Relaxed crystal structures

Eu2SbI (R-3m), relaxed in r2SCAN+rVV10:
{"group": "R-3m", "cell": {"a": 4.691, "c": 22.741}, "sites": [["Eu", "6c", 0, 0, 0.2596], ["Sb", "3a", 0, 0, 0], ["I", "3b", 0, 0, 0.5]]}

EuBrCl (P4/nmm), relaxed in r2SCAN+rVV10:
{"group": "P4/nmm", "origin": 2, "cell": {"a": 5.022, "c": 7.083}, "sites": [["Eu", "2c", 0.25, 0.25, 0.2358], ["Cl", "2a", 0.75, 0.25, 0], ["Br", "2b", 0.75, 0.25, 0.5]]}
